Relaxed crystal structures

BaSnS2 (P21/c), relaxed in r2SCAN+rVV10:
{"group": "P2_1/c", "cell": {"a": 6.167, "b": 12.503, "c": 6.097, "beta": 95.92}, "sites": [["Ba", "4e", -0.0568, 0.1267, 0.2077], ["Sn", "4e", 0.485, 0.122, 0.6865], ["S", "4e", 0.0761, 0.1261, 0.716], ["S", "4e", 0.4518, 0.0816, 0.2602]]}

BaPbS2 (R-3m), relaxed in r2SCAN+rVV10:
{"group": "R-3m", "cell": {"a": 4.372, "c": 21.299}, "sites": [["Ba", "3a", 0, 0, 0], ["Pb", "3b", 0, 0, 0.5], ["S", "6c", 0, 0, 0.2459]]}

BaPb2S3 (P-3m1), relaxed in r2SCAN+rVV10:
{"group": "P-3m1", "cell": {"a": 4.315, "c": 10.528}, "sites": [["Ba", "1a", 0, 0, 0], ["Pb", "2d", "1/3", "2/3", 0.659], ["S", "2d", "1/3", "2/3", 0.1791], ["S", "1b", 0, 0, 0.5]]}

BaPb4S5 (I4/m), relaxed in r2SCAN+rVV10:
{"group": "I4/m", "cell": {"a": 9.544, "c": 6.044}, "sites": [["Ba", "2a", 0, 0, 0], ["Pb", "8h", 0.403, 0.1976, 0], ["S", "2b", 0, 0, 0.5], ["S", "8h", 0.1005, 0.3104, 0]]}

BaPbS2 (P4/mmm), relaxed in r2SCAN+rVV10:
{"group": "P4/mmm", "cell": {"a": 4.373, "c": 6.16}, "sites": [["Ba", "1a", 0, 0, 0], ["Pb", "1d", 0.5, 0.5, 0.5], ["S", "1c", 0.5, 0.5, 0], ["S", "1b", 0, 0, 0.5]]}

Ba3Pb5S8 (R-3m), relaxed in r2SCAN+rVV10:
{"group": "R-3m", "cell": {"a": 8.653, "c": 21.155}, "sites": [["Pb", "3a", 0, 0, 0], ["Ba", "9e", 0.5, 0, 0], ["Pb", "3b", 0, 0, 0.5], ["Pb", "9d", 0.5, 0, 0.5], ["S", "6c", 0, 0, 0.2458], ["S", "18h", 0.5029, 0.4971, 0.2471]]}

BaPb2S3 (I4/mmm), relaxed in r2SCAN+rVV10:
{"group": "I4/mmm", "cell": {"a": 4.323, "c": 18.259}, "sites": [["Ba", "2a", 0, 0, 0], ["Pb", "4e", 0, 0, 0.3306], ["S", "2b", 0, 0, 0.5], ["S", "4e", 0, 0, 0.1723]]}

BaPb2S3 (I4/mmm), relaxed in HSE06:
{"group": "I4/mmm", "cell": {"a": 4.337, "c": 18.349}, "sites": [["Ba", "2a", 0, 0, 0], ["Pb", "4e", 0, 0, 0.33], ["S", "2b", 0, 0, 0.5], ["S", "4e", 0, 0, 0.1723]]}

BaPb2S3 (C2/m), relaxed in r2SCAN+rVV10:
{"group": "C2/m", "cell": {"a": 18.761, "b": 4.315, "c": 8.624, "beta": 102.95}, "sites": [["Pb", "2a", 0, 0, 0], ["Pb", "2c", 0, 0, 0.5], ["Pb", "4i", 0.3356, 0, 0.1682], ["Ba", "4i", 0.3353, 0, 0.6742], ["S", "4i", 0.1632, 0, 0.0683], ["S", "4i", 0.1629, 0, 0.5862], ["S", "4i", 0.4957, 0, 0.2473]]}

BaPb2S3 (Pmmn), relaxed in r2SCAN+rVV10:
{"group": "Pmmn", "origin": 2, "cell": {"a": 4.307, "b": 12.921, "c": 6.158}, "sites": [["Ba", "2a", 0.25, 0.25, 0.234], ["Pb", "4e", 0.25, 0.5844, 0.2716], ["S", "2a", 0.25, 0.25, 0.7315], ["S", "4e", 0.25, 0.5748, 0.7314]]}

BaPb2S3 (Cmcm), relaxed in r2SCAN+rVV10:
{"group": "Cmcm", "cell": {"a": 6.102, "b": 18.266, "c": 6.106}, "sites": [["Ba", "4c", 0, 0.086, 0.25], ["Pb", "4c", 0, 0.416, 0.25], ["Pb", "4c", 0, 0.7496, 0.25], ["S", "4c", 0, 0.2561, 0.25], ["S", "4c", 0, 0.5834, 0.25], ["S", "4c", 0, 0.9113, 0.25]]}
